Relaxed crystal structures

CuNiSbS3 (P212121), relaxed in r2SCAN+rVV10:
{"group": "P2_12_12_1", "cell": {"a": 4.846, "b": 7.404, "c": 12.265}, "sites": [["Cu", "4a", 0.0203, 0.1202, 0.4388], ["Ni", "4a", 0.0103, 0.6302, 0.7478], ["Sb", "4a", 0.0582, 0.1284, 0.1349], ["S", "4a", 0.2167, 0.1274, 0.9107], ["S", "4a", 0.2273, 0.629, 0.9065], ["S", "4a", 0.2211, 0.3769, 0.7035]]}

Rb2Sb4S7 (P-1), relaxed in r2SCAN+rVV10:
{"group": "P-1", "cell": {"a": 7.879, "b": 9.524, "c": 11.21, "alpha": 83.46, "beta": 84.52, "gamma": 70.67}, "sites": [["Rb", "2i", 0.1183, 0.216, 0.4504], ["Rb", "2i", 0.2333, 0.7986, 0.8772], ["Sb", "2i", -0.014, 0.3047, 0.7675], ["Sb", "2i", 0.2392, 0.3417, 0.0379], ["Sb", "2i", 0.3553, 0.9157, 0.1713], ["Sb", "2i", 0.4607, 0.4752, 0.662], ["S", "2i", 0.0366, 0.5552, 0.8379], ["S", "2i", 0.0682, 0.9473, 0.2857], ["S", "2i", 0.1372, 0.1546, 0.9482], ["S", "2i", 0.2741, 0.5248, 0.4674], ["S", "2i", 0.3215, 0.6042, 0.1445], ["S", "2i", 0.3879, 0.1554, 0.2121], ["S", "2i", 0.453, 0.2177, 0.6617]]}

NaCdSbS3 (C2/c), relaxed in r2SCAN+rVV10:
{"group": "C2/c", "cell": {"a": 8.117, "b": 8.109, "c": 17.041, "beta": 103.07}, "sites": [["Na", "8f", 0.1618, 0.1521, 0.0787], ["Cd", "4e", 0, 0.3875, 0.25], ["Cd", "4e", 0, 0.8812, 0.25], ["Sb", "8f", 0.1784, 0.3715, 0.5933], ["S", "8f", 0.0523, 0.435, 0.4028], ["S", "8f", 0.0964, 0.0746, 0.9049], ["S", "8f", 0.2494, 0.3334, 0.7422]]}

AgPbSbS3 (P21/c), relaxed in r2SCAN+rVV10:
{"group": "P2_1/c", "cell": {"a": 5.974, "b": 12.768, "c": 7.529, "beta": 92.31}, "sites": [["Ag", "4e", 0.2152, 0.2399, 0.3818], ["Pb", "4e", 0.2508, 0.5852, 0.3502], ["Sb", "4e", 0.2742, 0.5872, 0.8651], ["S", "4e", 0.128, 0.125, 0.6395], ["S", "4e", 0.267, 0.0593, 0.1474], ["S", "4e", 0.353, 0.7201, 0.6393]]}

CuSbS2 (Pnma), relaxed in r2SCAN+rVV10:
{"group": "Pnma", "cell": {"a": 6.045, "b": 3.772, "c": 14.41}, "sites": [["Cu", "4c", 0.2458, 0.25, 0.1736], ["Sb", "4c", 0.2738, 0.25, 0.9364], ["S", "4c", 0.1216, 0.25, 0.3224], ["S", "4c", 0.378, 0.25, 0.5986]]}

NaSbS2 (C2/c), relaxed in r2SCAN+rVV10:
{"group": "C2/c", "cell": {"a": 8.219, "b": 8.191, "c": 6.834, "beta": 124.68}, "sites": [["Na", "4e", 0, 0.1341, 0.25], ["Sb", "4e", 0, 0.6046, 0.25], ["S", "8f", 0.2232, 0.41, 0.2417]]}

K2Sb4S7 (C2/c), relaxed in r2SCAN+rVV10:
{"group": "C2/c", "cell": {"a": 10.017, "b": 7.963, "c": 17.625, "beta": 95.48}, "sites": [["K", "8f", 0.1642, 0.1144, 0.205], ["Sb", "8f", 0.0059, 0.3745, 0.6191], ["Sb", "8f", 0.1725, 0.0272, 0.4678], ["S", "4e", 0, 0.4918, 0.25], ["S", "8f", 0.0265, 0.2033, 0.0391], ["S", "8f", 0.1163, 0.1246, 0.8438], ["S", "8f", 0.2275, 0.247, 0.6293]]}

CsSbS2 (P21/c), relaxed in r2SCAN+rVV10:
{"group": "P2_1/c", "cell": {"a": 7.539, "b": 9.802, "c": 7.121, "beta": 102.32}, "sites": [["Cs", "4e", 0.1564, 0.0688, 0.2896], ["Sb", "4e", 0.4059, 0.6675, 0.3617], ["S", "4e", 0.1849, 0.7452, 0.547], ["S", "4e", 0.3174, 0.0655, 0.8019]]}
